Relaxed structures from a DFT study of Al on Si's site next to S on Si's site in Si (Fd-3m)

They can include metastable forms, forms that only their symmetry keeps from distorting, and reference structures, such as a clean host or a free molecule. Many lattices were held, and may come from another functional. Learned potentials proposed many of the starting structures, and made any amorphous part.

A supercell with the defect (1 Al, 1 S and 214 Si atoms, net moment 1 μB), relaxed in HSE06:
216
Lattice="16.3327 0 0 0 0 16.3327 0 -16.3327 0" pbc="T T T"
Si 0.74 -15.655 0.683
Si 6.125 -15.652 0.683
Si 11.583 -15.658 0.672
Si 3.421 -12.915 0.679
Si 8.85 -12.933 0.678
Si 14.297 -12.946 0.672
Si 0.68 -10.21 0.68
Si 6.133 -10.208 0.682
Si 11.573 -10.21 0.678
Si 3.404 -7.49 0.684
Si 8.847 -7.494 0.682
Si 14.293 -7.482 0.681
Si 0.668 -4.79 0.726
Si 6.129 -4.766 0.685
Si 11.553 -4.782 0.679
Si 14.29 -2.102 0.684
Si 3.437 -2.025 0.732
Si 8.849 -2.042 0.68
Si 4.765 -14.291 2.044
Si 10.216 -14.298 2.034
Si 15.672 -14.309 2.025
Si 2.043 -11.57 2.041
Si 7.49 -11.573 2.042
Si 12.938 -11.577 2.033
Si 4.766 -8.851 2.043
Si 10.212 -8.851 2.042
Si 15.655 -8.847 2.041
Si 7.491 -6.128 2.043
Si 12.93 -6.125 2.044
Si 10.209 -3.404 2.041
Si 7.487 -0.684 2.043
Si 12.946 -0.7 2.025
Si 2.049 -6.143 2.061
Si 4.787 -3.41 2.065
Si 15.639 -3.42 2.068
Si 2.061 -0.665 2.07
Si 3.422 -15.653 3.423
Si 8.85 -15.653 3.398
Si 14.297 -15.659 3.385
Si 0.678 -12.934 3.397
Si 6.128 -12.932 3.404
Si 11.571 -12.932 3.395
Si 3.404 -10.212 3.404
Si 8.849 -10.21 3.402
Si 14.293 -10.21 3.397
Si 0.684 -7.503 3.419
Si 6.126 -7.487 3.404
Si 11.572 -7.489 3.403
Si 3.405 -4.766 3.408
Si 8.851 -4.765 3.404
Si 14.293 -4.782 3.422
Si 0.682 -2.043 3.401
Si 6.145 -2.044 3.423
Si 11.573 -2.039 3.398
Si 2.045 -14.288 4.764
Si 7.489 -14.294 4.762
Si 12.935 -14.296 4.75
Si 4.766 -11.572 4.764
Si 10.21 -11.571 4.76
Si 15.656 -11.567 4.759
Si 2.046 -8.859 4.774
Si 12.933 -8.851 4.762
Si 7.487 -8.848 4.764
Si 4.766 -6.127 4.768
Si 10.211 -6.127 4.764
Si 15.654 -6.139 4.775
Si 2.042 -3.402 4.764
Si 7.5 -3.407 4.777
Si 12.928 -3.405 4.763
Si 4.779 -0.682 4.776
Si 10.206 -0.684 4.76
Si 15.653 -0.681 4.758
Si 6.13 -15.651 6.13
Si 0.679 -15.65 6.119
Si 11.566 -15.65 6.114
Si 3.402 -12.928 6.127
Si 8.847 -12.929 6.121
Si 14.289 -12.927 6.114
Si 0.681 -10.211 6.132
Si 6.125 -10.208 6.125
Si 11.568 -10.208 6.121
Si 3.405 -7.489 6.128
Si 8.847 -7.485 6.125
Si 14.29 -7.491 6.129
Si 0.682 -4.766 6.123
Si 6.128 -4.765 6.128
Si 11.568 -4.763 6.125
Si 3.405 -2.042 6.123
Si 8.851 -2.041 6.133
Si 14.289 -2.04 6.119
Si 4.764 -14.29 7.486
Si 10.206 -14.29 7.48
Si 15.65 -14.284 7.475
Si 2.043 -11.569 7.49
Si 7.485 -11.569 7.485
Si 12.929 -11.567 7.48
Si 4.765 -8.849 7.49
Si 10.208 -8.846 7.485
Si 15.653 -8.842 7.488
Si 2.042 -6.125 7.484
Si 7.487 -6.126 7.49
Si 12.929 -6.126 7.485
Si 4.764 -3.403 7.484
Si 10.208 -3.404 7.488
Si 15.649 -3.403 7.478
Si 2.042 -0.677 7.478
Si 7.48 -0.682 7.489
Si 12.923 -0.679 7.474
Si 3.399 -15.651 8.843
Si 8.836 -15.649 8.839
Si 14.277 -15.638 8.827
Si 0.675 -12.926 8.842
Si 6.121 -12.927 8.847
Si 11.564 -12.925 8.84
Si 8.845 -10.206 8.846
Si 14.288 -10.198 8.839
Si 11.567 -7.482 8.847
Si 3.407 -4.768 8.841
Si 14.289 -4.76 8.842
Si 0.676 -2.037 8.833
Si 11.563 -2.036 8.84
Si 3.401 -10.207 8.852
Si 0.682 -7.479 8.852
Si 6.126 -7.487 8.851
Si 8.846 -4.762 8.851
Si 6.118 -2.044 8.852
Si 2.041 -14.286 10.2
Si 7.48 -14.289 10.207
Si 12.922 -14.283 10.201
Si 4.761 -11.57 10.212
Si 10.205 -11.566 10.207
Si 15.65 -11.552 10.194
Si 2.042 -8.842 10.213
Si 7.486 -8.848 10.211
Si 12.928 -8.842 10.207
Si 4.763 -6.124 10.211
Si 10.208 -6.123 10.211
Si 15.645 -6.117 10.211
Si 2.04 -3.402 10.189
Si 7.482 -3.403 10.212
Si 12.921 -3.403 10.197
Si 4.755 -0.675 10.212
Si 10.19 -0.678 10.193
Si 15.639 -0.668 10.176
Si 0.634 -15.622 11.543
Si 11.538 -15.644 11.543
Si 14.283 -12.901 11.544
Si 14.255 -1.994 11.538
Si 6.121 -15.655 11.571
Si 3.395 -12.932 11.572
Si 8.839 -12.926 11.567
Si 0.68 -10.205 11.569
Si 6.12 -10.207 11.571
Si 11.565 -10.201 11.567
Si 3.402 -7.48 11.573
Si 8.845 -7.482 11.571
Si 14.293 -7.483 11.571
Si 0.696 -4.757 11.563
Si 6.122 -4.764 11.572
Si 11.569 -4.757 11.571
Si 3.396 -2.06 11.565
Si 8.844 -2.041 11.568
Si 15.61 -3.383 12.85
Si 4.737 -14.317 12.929
Si 10.2 -14.284 12.927
Si 15.623 -14.254 12.908
Si 2.037 -11.569 12.932
Si 7.475 -11.573 12.931
Si 12.924 -11.562 12.927
Si 4.763 -8.845 12.933
Si 10.211 -8.838 12.931
Si 15.652 -8.845 12.931
Si 2.04 -6.12 12.939
Si 7.484 -6.125 12.933
Si 12.953 -6.1 12.927
Si 4.763 -3.402 12.938
Si 10.207 -3.399 12.932
Si 7.485 -0.68 12.931
Si 12.89 -0.651 12.908
Si 2.019 -0.648 12.856
S 0.669 -2.037 14.1
Si 14.256 -15.619 14.223
Si 3.366 -15.675 14.316
Si 8.846 -15.651 14.29
Si 0.676 -12.932 14.289
Si 6.11 -12.944 14.292
Si 11.561 -12.922 14.29
Si 3.402 -10.208 14.291
Si 8.847 -10.21 14.289
Si 14.29 -10.207 14.291
Si 0.681 -7.487 14.294
Si 6.137 -7.498 14.295
Si 11.581 -7.473 14.291
Si 3.429 -4.788 14.297
Si 8.846 -4.764 14.291
Si 14.31 -4.728 14.313
Si 6.128 -2.042 14.295
Si 11.57 -2.038 14.289
Si 12.926 -14.288 15.632
Si 10.205 -11.566 15.65
Al 15.649 -0.681 15.603
Si 2.051 -14.268 15.67
Si 7.484 -14.293 15.652
Si 4.773 -11.56 15.652
Si 15.651 -11.57 15.651
Si 7.494 -8.855 15.654
Si 2.043 -8.849 15.654
Si 12.933 -8.844 15.652
Si 4.78 -6.141 15.662
Si 10.198 -6.135 15.652
Si 15.661 -6.121 15.655
Si 7.488 -3.405 15.655
Si 12.905 -3.413 15.669
Si 4.765 -0.687 15.657
Si 10.209 -0.679 15.651
Si 2.199 -3.551 15.831
